Relaxed structures from a DFT study of a free-standing (111) film of 5 cation layers cut from rhombohedral (R3) HfO2; indexed on a 5.1 × 5.1 × 5.1 Å cell, in-plane lattice relaxed, with areas as cut, bare, faces named by its polarization as cut

They can include metastable forms, forms that only their symmetry keeps from distorting, and reference structures, such as a clean host or a free molecule. Many lattices were held, and may come from another functional. Learned potentials proposed many of the starting structures, and made any amorphous part.

A film (20 Hf and 40 O atoms), relaxed in r2SCAN+rVV10 with the lattice free:
60
Lattice="7.0357 0.0044 0 3.5217 6.2419 0 0 0 28.1" pbc="T T F"
O 7.616 5.51 7.01
O 5.304 3.49 7.239
O 1.655 2.917 7.411
O 3.638 5.883 7.45
Hf 3.499 3.739 8.004
Hf 5.273 0.42 8.125
O 3.592 1.602 8.143
Hf 7.011 3.988 8.111
Hf 1.602 0.966 8.231
O 6.8 1.804 8.798
O 8.908 4.913 9.148
O 5.785 5.453 9.156
O 4.006 3.489 9.968
O 1.782 1.563 10.258
O 5.027 0.923 10.384
O 7.106 3.782 10.493
Hf 6.851 1.778 10.947
Hf 5.245 4.825 11.009
O 3.546 5.9 11.135
Hf 8.612 5.14 11.161
Hf 3.466 1.958 11.275
O 6.781 6.051 11.802
O 5.303 2.948 12.073
O 2.272 3.484 12.169
O 7.511 1.538 12.956
O 8.799 5.864 13.27
O 5.014 5.208 13.396
O 3.555 1.794 13.465
Hf 1.689 2.842 14.031
Hf 6.844 6.026 13.964
Hf 5.073 3.185 14.119
O 7.038 3.93 14.108
Hf 6.958 0.012 14.248
O 3.247 4.063 14.782
O 1.788 0.982 15.081
O 5.757 1.544 15.165
O 7.495 5.805 15.964
O 5.269 3.909 16.239
O 8.502 3.239 16.377
O 3.533 6.08 16.452
Hf 3.317 4.062 16.939
Hf 5.179 0.867 17.028
Hf 1.549 1.213 17.126
O 3.498 1.967 17.099
Hf 6.935 4.28 17.237
O 6.742 2.104 17.78
O 8.83 5.239 18.079
O 5.725 5.799 18.167
O 3.973 3.893 18.921
O 4.981 1.215 19.289
O 1.716 1.884 19.251
O 7.05 4.099 19.399
Hf 6.738 2.091 19.859
Hf 5.269 5.159 20.062
Hf 8.589 5.411 20.11
Hf 3.411 2.394 20.221
O 7.045 0.081 20.473
O 3.323 0.072 20.863
O 5.301 3.216 20.993
O 2.271 3.802 21.09
